Crystal record: Zr2FeN (P63/mmc)

This crystal was built from Hf2GaN (P63/mmc; itself a constructed crystal) by replacing Ga by Fe, then replacing Hf by Zr.

We optimised the atoms and lattice with plane-wave PBEsol in VASP, keeping the symmetry. We then ran the hybrid HSE06 (our DFT code) on the result.

Computing times, on virtual CPUs of a shared AMD EPYC server
Method | k-points | One run
PBEsol (VASP) | 15×15×3 | not given
TM (VASP) | 15×15×3 | not given
r2SCAN (our DFT code) | 15×15×3 | 58 s on 1 CPU
HSE06 (our DFT code) | 12×12×3 | 32 s on 12 CPUs
HSE12s (our DFT code) | 8×8×2 | 32 s on 4 CPUs
PBEsol+DMFT (w2dynamics) | 16×16×4 | not given
One run is the wall time to compute the 8-atom cell from scratch, at fixed geometry with those k-points, plus any analysis of its bands, orbitals and charges, which differs between methods. DMFT's k-points and times are for primitive cells, which can have fewer atoms, and one run covers its bands and all the iterations of its loop.

The anisotropy is the energy with the spins across an axis, as a mean over such directions, less that with them along it. Here that axis is the crystal's main axis of symmetry. It is the spin-orbit part alone, with no dipolar or shape energy, for a perfectly ordered crystal at 0 K, from the magnetic force theorem on a finer k-mesh than the one listed (in the first method, 23×23×5). In tests on 17 metals, PBEsol gave the measured sign for 16, but came within a factor of two for only 10. HSE06 tends to make a metal's bands too wide and its moments too large, so a GGA is often nearer to measurement. The spins were started parallel, and another order may lie lower.

data_Zr2FeN
_symmetry_space_group_name_H-M 'P63/mmc'
_symmetry_Int_Tables_number 194
_cell_length_a 3.172
_cell_length_b 3.172
_cell_length_c 13.125
_cell_angle_alpha 90
_cell_angle_beta 90
_cell_angle_gamma 120
loop_
_atom_site_label
_atom_site_fract_x
_atom_site_fract_y
_atom_site_fract_z
N1 0 0 0
Fe1 0.3333 0.6667 0.25
Zr1 0.6667 0.3333 0.1027

Property | PBEsol | HSE06
Formation energy (eV/atom) | −0.856 | n/a
Spin moment per atom (μB) | 0.20 | 0.32
Volume per atom (Å³) | 14.30 | n/a
Magnetocrystalline anisotropy (positive for an easy axis), in meV/atom | −0.047 | n/a

It has no band gap in PBEsol, and the states at the Fermi level are mainly Fe d and Zr d. It has none in HSE06 either. Dynamical mean-field theory (PBEsol+DMFT in w2dynamics; U = 7.2 eV and J = 0.82 eV on Fe d; a static U of 6 eV on N p) describes the paramagnet at 600 K. Such results depend on U and J, and some true Mott insulators stay metals. The paramagnet is a Fermi liquid. It has a mass enhancement of 1.9 and no large unscreened d moment.

At 0 K, PBEsol in our DFT code finds no imaginary vibration at the zone centre, though the machine-learned potential PET-OMat-S finds it unstable, with imaginary vibration in a supercell of 32 atoms (down to 28i cm⁻¹).